Relaxed structures: Pm-3m NiAl(110) on P4/nmm BaZrN2(001)

3 cells of NiAl(110) on 2 of BaZrN2(001), with [1-10] along [100]; the film is strained by +3.0% and −2.9% in the plane and +0.5% along its normal. The learned potential PET-MAD placed the film on the substrate, for up to three pairs of terminations. DFT then relaxed up to 6 Å on each side of the interface, with the rest of the substrate held and the rest of the film rigid, and the same atoms of each slab alone.

The interface (18 Al, 12 Ba, 24 N, 18 Ni and 12 Zr atoms), relaxed in r2SCAN+rVV10:
84
Lattice="4.1627 0 0 0 8.3253 0 0 0 50.4" pbc="T T F"
Ba 0.007 2.078 7.011
Ba 0.007 6.241 7.011
N 2.077 4.157 7.359
N 2.077 8.32 7.359
Zr 2.082 4.161 9.336
Zr 2.082 8.323 9.336
N 2.081 2.079 10.072
N 0.002 4.159 10.069
N 2.081 6.242 10.072
N 0.002 8.322 10.069
Zr 0 2.081 10.793
Zr 0 6.244 10.793
N 0 2.081 12.782
N 0 6.244 12.782
Ba 2.081 0 12.965
Ba 2.081 4.163 12.965
Ba 0 2.081 15.51
Ba 0 6.244 15.51
N 2.081 0 15.693
N 2.081 4.163 15.693
Zr 2.081 0 17.684
Zr 2.081 4.163 17.684
N 0 0 18.418
N 2.081 2.081 18.418
N 0 4.163 18.418
N 2.081 6.244 18.418
Zr 0 2.081 19.152
Zr 0 6.244 19.152
N 0 2.081 21.144
N 0 6.244 21.144
Ba 2.081 0 21.327
Ba 2.081 4.163 21.327
Ba 0 2.081 23.871
Ba 0 6.244 23.871
N 2.081 0 24.054
N 2.081 4.163 24.054
Zr 2.081 0.03 26.048
Zr 2.081 4.132 26.048
N 2.081 6.244 26.672
N 0 0.052 26.783
N 0 4.11 26.783
N 2.081 2.081 26.895
Zr 0 6.244 27.413
Zr 0 2.081 27.633
N 0 6.244 29.346
N 0 2.081 29.688
Ba 2.081 4.332 29.737
Ba 2.081 8.157 29.736
Al 0 2.081 31.6
Ni 2.081 0.774 32.714
Ni 2.081 3.387 32.714
Al 4.162 4.815 32.684
Al 4.162 7.671 32.684
Ni 2.081 6.243 32.801
Ni 4.161 0.737 34.715
Al 2.08 2.08 34.715
Ni 4.161 3.424 34.715
Al 2.08 4.828 34.701
Ni 4.161 6.243 34.708
Al 2.08 7.659 34.701
Ni 2.076 0.694 36.745
Ni 2.076 3.467 36.745
Al 4.158 4.848 36.734
Ni 2.076 6.243 36.721
Al 4.158 7.639 36.734
Al 4.158 2.08 36.76
Ni 4.157 0.693 38.783
Al 2.076 2.081 38.773
Ni 4.157 3.468 38.783
Al 2.076 4.856 38.773
Ni 4.157 6.243 38.783
Al 2.076 7.631 38.773
Ni 2.081 0.693 40.773
Al 0 2.081 40.825
Ni 2.081 3.468 40.773
Al 0 4.856 40.825
Ni 2.081 6.243 40.773
Al 0 7.631 40.825
Ni 0 0.693 42.775
Ni 0 3.468 42.775
Ni 0 6.243 42.775
Al 2.081 2.082 42.897
Al 2.081 4.857 42.897
Al 2.081 7.632 42.897

The strained slab of Pm-3m NiAl(110) alone (18 Al and 18 Ni atoms), relaxed in r2SCAN+rVV10:
36
Lattice="4.1627 0 0 0 8.3253 0 0 0 24" pbc="T T F"
Al 4.162 2.083 6.826
Al 4.162 4.858 6.826
Al 4.162 7.633 6.826
Ni 2.081 0.695 7.008
Ni 2.081 3.47 7.008
Ni 2.081 6.245 7.008
Ni 0 0.695 8.942
Al 2.081 2.083 8.946
Ni 0 3.47 8.942
Al 2.081 4.858 8.946
Ni 0 6.245 8.942
Al 2.081 7.633 8.946
Ni 2.08 0.695 10.972
Al 4.162 2.083 10.982
Ni 2.08 3.47 10.972
Al 4.162 4.858 10.982
Ni 2.08 6.245 10.972
Al 4.162 7.633 10.982
Ni 4.16 0.695 13.023
Al 2.08 2.083 13.013
Ni 4.16 3.47 13.023
Al 2.08 4.858 13.013
Ni 4.16 6.245 13.023
Al 2.08 7.633 13.013
Ni 2.084 0.695 15.012
Ni 2.084 3.47 15.012
Ni 2.084 6.245 15.012
Al 0.003 2.083 15.065
Al 0.003 4.858 15.065
Al 0.003 7.633 15.065
Ni 0.003 0.695 17.015
Ni 0.003 3.47 17.015
Ni 0.003 6.245 17.015
Al 2.084 2.084 17.137
Al 2.084 4.859 17.137
Al 2.084 7.634 17.137
